Relaxed crystal structures

Ca2ZnWO6 (P21/c), relaxed in r2SCAN:
{"group": "P2_1/n", "cell": {"a": 5.407, "b": 5.594, "c": 7.7, "beta": 89.68}, "sites": [["Ca", "4e", 0.9867, 0.0554, 0.2475], ["Zn", "2c", 0, 0.5, 0], ["W", "2b", 0.5, 0, 0], ["O", "4e", 0.094, 0.4693, 0.2604], ["O", "4e", 0.6868, 0.2836, 0.0521], ["O", "4e", 0.2126, 0.1911, 0.9546]]}

ZnWO4 (P3121), relaxed in r2SCAN:
{"group": "P3_121", "cell": {"a": 5.555, "c": 12.223}, "sites": [["Zn", "3a", 0.455, 0, "1/3"], ["W", "3b", 0.4513, 0, "5/6"], ["O", "6c", 0.4228, 0.3028, 0.3915], ["O", "6c", 0.4055, 0.2748, 0.8828]]}

Rb2Zn2W3O12 (R3), relaxed in r2SCAN:
{"group": "R3", "cell": {"a": 5.743, "c": 33.399}, "sites": [["Rb", "3a", 0, 0, 0.109], ["Rb", "3a", 0, 0, 0.2432], ["Zn", "3a", 0, 0, 0.0048], ["Zn", "3a", 0, 0, 0.5078], ["W", "3a", 0, 0, 0.3922], ["W", "3a", 0, 0, 0.6222], ["W", "3a", 0, 0, 0.8271], ["O", "3a", 0, 0, 0.4464], ["O", "3a", 0, 0, 0.5687], ["O", "3a", 0, 0, 0.7753], ["O", "9b", 0.2169, 0.3353, 0.0416], ["O", "9b", 0.7506, 0.6634, 0.9701], ["O", "9b", 0.6636, 0.6296, 0.177]]}

K2Zn2W3O12 (R3), relaxed in r2SCAN:
{"group": "R3", "cell": {"a": 5.637, "c": 33.172}, "sites": [["K", "3a", 0, 0, 0.109], ["K", "3a", 0, 0, 0.2422], ["Zn", "3a", 0, 0, 0.0061], ["Zn", "3a", 0, 0, 0.5095], ["W", "3a", 0, 0, 0.3942], ["W", "3a", 0, 0, 0.6236], ["W", "3a", 0, 0, 0.828], ["O", "3a", 0, 0, 0.4488], ["O", "3a", 0, 0, 0.5697], ["O", "3a", 0, 0, 0.7758], ["O", "9b", 0.2295, 0.3316, 0.0439], ["O", "9b", 0.7286, 0.6629, 0.9713], ["O", "9b", 0.6806, 0.6434, 0.1781]]}

ZnWTeO6 (P21212), relaxed in r2SCAN:
{"group": "P2_12_12", "cell": {"a": 5.042, "b": 5.271, "c": 8.923}, "sites": [["Zn", "2a", 0, 0, 0.5233], ["Te", "2b", 0, 0.5, 0.7459], ["W", "2b", 0, 0.5, 0.1928], ["O", "4c", 0.2227, 0.3263, 0.6064], ["O", "4c", 0.2371, 0.8219, 0.7052], ["O", "4c", 0.3445, 0.2141, 0.9241]]}

Cs2Zn2W3O12 (R3), relaxed in r2SCAN:
{"group": "R3", "cell": {"a": 5.91, "c": 33.622}, "sites": [["Cs", "3a", 0, 0, 0.109], ["Cs", "3a", 0, 0, 0.2452], ["Zn", "3a", 0, 0, 0.0031], ["Zn", "3a", 0, 0, 0.5059], ["W", "3a", 0, 0, 0.3895], ["W", "3a", 0, 0, 0.6206], ["W", "3a", 0, 0, 0.8261], ["O", "3a", 0, 0, 0.4433], ["O", "3a", 0, 0, 0.5675], ["O", "3a", 0, 0, 0.7746], ["O", "9b", 0.1856, 0.3403, 0.0387], ["O", "9b", 0.8069, 0.6648, 0.9687], ["O", "9b", 0.6345, 0.6049, 0.1759]]}
